Crystal record: Sb2Ge2O7 (C2/m)

This crystal was modelled from Bi2Ge2O7 (C2/m; itself a constructed crystal) by replacing Bi by Sb.

We optimised the atoms and lattice with plane-wave HSE06 in VASP, keeping the symmetry. We then ran G0W0@r2SCAN (VASP) on the result. For comparison we relaxed it with r2SCAN (VASP).

Computing times, on virtual CPUs of a shared Intel Xeon server
Method | k-points | One run
HSE06 (VASP) | 3×3×3 | 7.7 min on 16 CPUs
r2SCAN (VASP) | 5×5×5 | 5.7 min on 1 CPU
revTPSS (VASP) | 5×5×5 | 5.8 min on 1 CPU
M06 (VASP) | 3×3×3 | 18 min on 12 CPUs
G0W0@r2SCAN (VASP) | 3×3×4 | 33 min on 16 CPUs
evGW0@PBEsol (VASP) | 3×3×4 | 47 min on 16 CPUs
G0W0+BSE (VASP) | 5×5×5 | 24 min on 16 CPUs
One run is the wall time to compute the 11-atom cell from scratch, at fixed geometry with those k-points, plus any analysis of its bands, orbitals and charges, which differs between methods. Semilocal runs correct the energies, forces and stresses of HSE06 (VASP) for a coarse k-mesh, and a single run's time leaves them out. The time of a method with +BSE in its name includes its semilocal bands and screening, but not the run whose gap it borrows.

A machine-learned potential finds that this structure, once disturbed, distorts and gains at least 55 meV per atom. The G0W0@r2SCAN k-mesh misses a band edge, which was reached by a step of 0.09 eV along the r2SCAN bands. Spin-orbit coupling is left out of the properties listed below, though the crystal holds Sb. The HSE06 k-mesh is coarse, which can put its gap about 0.05 eV off.

Property | HSE06 | G0W0@r2SCAN | r2SCAN
Band gap (eV) | 2.78 | 3.10 | 1.98
Formation energy (eV/atom) | −1.450 | n/a | −1.560
Volume per atom (Å³) | 13.77 | n/a | 13.28
Harmonic-mean electron mass (m_e) | n/a | n/a | 0.437
Harmonic-mean hole mass (m_e) | n/a | n/a | 1.33

In HSE06 the gap is nearly direct. The self-consistent evGW0@PBEsol in the program VASP gives a band gap of 3.04 eV. Excitons were added by the Bethe-Salpeter equation (G0W0+BSE, in VASP), on r2SCAN bands moved rigidly to the gap of G0W0@r2SCAN. The equation's k-mesh and limited bands can put its refractive index 5% off, or 10% near the absorption edge. Too narrow a borrowed gap puts the excitons too low by as much, and an index too high. In G0W0+BSE, the mean refractive index at 589 nm is 2.25.

At 0 K, the machine-learned potential SevenNet-l3i5 finds it unstable against strain.

Monoclinic, C2/m (No. 12), with a = 7.214 Å, b = 8.712 Å, c = 4.870 Å, β = 98.1°
O 2c (0, 0, 1/2), 4i (0.624, 0, 0.221), 8j (0.286, 0.163, 0.265)
Ge 4i (0.234, 0, 0.443)
Sb 4g (0, 0.304, 0)

Ge has 4 O at 1.73 to 1.80 Å; Sb has 6 O at 2.15 to 2.58 Å.